Relaxed point defects in ZnSiO3 (R-3)

Each is one defect in a periodic cell, named by the atoms that it adds and removes. Nearby atoms may have rearranged, and its site needn't be the most stable one. Unless it was free, the lattice is the bulk crystal's, which may come from another functional.

F in place of one O atom (FO47Si16Zn16, charge -1), relaxed in HSE06:
80
Lattice="-4.7479 -8.2235 0 -9.4957 0 0 -4.7479 -2.7412 -9.1828" pbc="T T T"
Si -14.216 -8.248 -9.081
Si -9.482 -8.248 -9.109
Si -11.836 -4.126 -9.137
Si -7.101 -4.126 -9.144
O -8.904 -6.854 -8.264
O -10.938 -5.356 -8.301
O -8.583 -4.338 -8.282
O -11.242 -2.704 -8.259
O -13.304 -9.482 -8.191
O -8.545 -9.455 -8.202
O -15.748 -8.414 -8.215
O -10.996 -8.445 -8.19
O -13.618 -6.832 -8.207
O -6.161 -5.345 -8.222
O -13.357 -4.321 -8.228
O -6.5 -2.738 -8.223
Zn -7.209 -6.829 -7.357
Zn -11.778 -6.807 -7.333
Zn -9.466 -2.868 -7.298
Zn -4.721 -2.771 -7.334
Zn -11.859 -9.527 -6.471
Zn -14.363 -5.519 -6.468
Zn -16.601 -9.567 -6.422
F -11.337 -4.103 -6.214
Zn -9.505 -5.082 -5.893
O -14.788 -9.651 -5.652
O -8.011 -7.983 -5.596
O -15.176 -7.074 -5.57
O -10.474 -6.889 -5.582
O -7.578 -5.504 -5.588
O -10.128 -9.527 -5.528
O -12.742 -8.027 -5.54
O -5.56 -3.877 -5.536
O -12.934 -2.761 -5.518
O -7.814 -2.8 -5.475
O -12.755 -5.591 -5.387
Si -14.257 -8.277 -4.677
Si -9.522 -8.132 -4.688
Si -12.08 -4.111 -4.704
Si -7.023 -4.098 -4.638
Si -9.379 -2.814 -4.624
Si -7.098 -6.853 -4.51
Si -11.947 -6.85 -4.47
Si -4.791 -2.626 -4.458
O -10.977 -3.017 -3.851
O -6.227 -8.112 -3.622
O -10.951 -7.999 -3.597
O -8.636 -6.979 -3.641
O -6.48 -5.466 -3.592
O -11.333 -5.411 -3.633
O -8.465 -3.962 -3.56
O -8.947 -1.387 -3.631
O -4.178 -1.24 -3.565
O -13.416 -7.138 -3.513
O -3.835 -3.859 -3.533
O -6.208 -2.924 -3.528
Zn -2.333 -1.486 -2.85
Zn -4.716 -5.475 -2.765
Zn -9.523 -5.444 -2.772
Zn -7.148 -1.345 -2.803
Zn -14.241 -8.229 -1.823
Zn -9.458 -8.243 -1.82
Zn -11.86 -4.163 -1.802
Zn -7.115 -4.125 -1.8
O -12.431 -8.279 -1.017
O -7.666 -8.264 -1.011
O -5.6 -6.672 -0.976
O -10.333 -6.648 -1.011
O -12.784 -5.695 -1.01
O -8.03 -5.668 -0.968
O -10.048 -4.165 -1.006
O -5.308 -4.189 -1.028
O -3.203 -2.567 -1.048
O -7.983 -2.538 -1.025
O -10.41 -1.569 -1.031
O -5.651 -1.548 -1.032
Si -11.839 -6.876 -0.101
Si -7.108 -6.881 -0.086
Si -9.46 -2.756 -0.107
Si -4.73 -2.766 -0.098
